Crystal record: RbKSe (P4/nmm)

RbKSe was modelled from RbNaSe (P4/nmm; itself a constructed crystal) by replacing Na by K.

We optimised the atoms and lattice with plane-wave HSE06 in VASP, keeping the symmetry. We then ran TASK (GPAW) on the result. For comparison we relaxed it with r2SCAN (VASP) and the machine-learned potential PET-OMat-S.

Computing times, on virtual CPUs of a shared Intel Xeon server
Method | k-points | One run
HSE06 (VASP) | 4×4×2 | not given
r2SCAN (VASP) | 6×6×4 | not given
TASK (GPAW) | 6×6×4 | 2.4 min on 2 CPUs
CAM-B3LYP (VASP) | 3×3×2 | not given
PET-OMat-S | n/a | under 1 s on 1 CPU
One run is the wall time to compute the 6-atom cell from scratch, at fixed geometry with those k-points, plus any analysis of its bands, orbitals and charges, which differs between methods. Semilocal runs correct the energies, forces and stresses of HSE06 (VASP) for a coarse k-mesh, and a single run's time leaves them out.

TASK is a meta-GGA for band gaps, whose exchange depends strongly on the kinetic energy density, with LDA correlation. The HSE06 k-mesh is coarse, which can put its gap about 0.05 eV off.

Tetragonal, P4/nmm (No. 129, origin choice 1), with a = 5.163 Å, c = 8.504 Å
K 2a (0, 0, 0)
Se 2c (0, 1/2, 0.235)
Rb 2c (1/2, 0, 0.367)

At 0 K, PBEsol in the program Quantum ESPRESSO finds no imaginary vibration at the zone centre.

Property | Method and value
Band gap (eV) | HSE06 gives 2.74, r2SCAN gives 2.38, TASK gives 4.49
Formation energy (eV/atom) | HSE06 gives −1.147, r2SCAN gives −1.257, PET-OMat-S gives −1.052
Volume per atom (Å³) | HSE06 gives 37.78, r2SCAN gives 37.34, PET-OMat-S gives 38.71
Bulk modulus (GPa) | PET-OMat-S gives 14
Harmonic-mean electron mass (m_e) | r2SCAN gives 0.298, TASK gives 0.371
Shear modulus (GPa) | PET-OMat-S gives 6
Debye temperature from elasticity (K) | PET-OMat-S gives 145
Highest TO phonon at Γ (cm⁻¹) | PET-OMat-S gives 145

In HSE06 the gap is direct; the valence edge is mainly Se p; the conduction edge is mainly Se s, Rb s and K s.